Trigonal SnBiSe3 from first principles

This crystal was derived from SiBiSe3 (R-3; itself a constructed crystal) by replacing Si by Sn.

Structure relaxed by HSE06+D3 in the program VASP. Also run on that structure: G0W0@HSE06 (VASP). Relaxed separately: r2SCAN+D3(BJ) (VASP).

Computing times, on virtual CPUs of a shared Intel Xeon server
Method | k-points | One run
HSE06+D3 (VASP) | 3×3×3 | not given
r2SCAN+D3(BJ) (VASP) | 4×4×4 | not given
r2SCAN+D3(BJ) (GPAW) | 4×4×4 | 11 min on 6 CPUs
G0W0@HSE06 (VASP) | 2×2×2 | not given
evGW@r2SCAN (VASP) | 2×2×2 | not given
One run is the wall time to compute the 10-atom cell from scratch, at fixed geometry with those k-points, plus any analysis of its bands, orbitals and charges, which differs between methods. Semilocal runs correct the energies, forces and stresses of HSE06+D3 (VASP) for a coarse k-mesh, and a single run's time leaves them out.

The G0W0@HSE06 gap is rough, as its basis and k-mesh aren't fully converged. Spin-orbit coupling is left out of the properties listed below, though the crystal holds Bi. HSE06+D3 (VASP): In tests on layered crystals, this functional mostly had a layer's own lattice within 1%, but put the layers 2 to 3% too far apart. A review of the runs doubts the band gap from LDA (GPAW), as the k-points may have missed a band edge, or a crossing of bands.

{"space_group": "R-3 (No. 148, hexagonal axes)", "abc_angstrom": [7.021, 7.021, 20.961], "angles": [90, 90, 120], "sites": [["Sn", "6c", 0, 0, 0.4354], ["Se", "18f", 0.3303, 0.0188, 0.2584], ["Bi", "6c", 0, 0, 0.1674]]}

Bi has 6 Se at 2.95 to 3.00 Å.

At 0 K, the machine-learned potential PET-OMAD-S+D3(BJ) finds no imaginary vibration in a supercell of 80 atoms.

Property | Method and value
Band gap (eV) | HSE06+D3 gives 0.64, G0W0@HSE06 gives 0.82, r2SCAN+D3(BJ) gives 0.28
Formation energy (eV/atom) | r2SCAN+D3(BJ) gives −0.374
Volume per atom (Å³) | HSE06+D3 gives 29.83, r2SCAN+D3(BJ) gives 29.36

evGW@r2SCAN tends to overestimate gaps. The self-consistent evGW@r2SCAN in the program VASP gives a band gap of 0.78 eV. The machine-learned potential PET-OMAD-S+D3(BJ) disagrees on the volume per atom, giving 26.50 Å³. All-electron LDA in the program Elk disagrees on the band gap, giving 0.00 eV.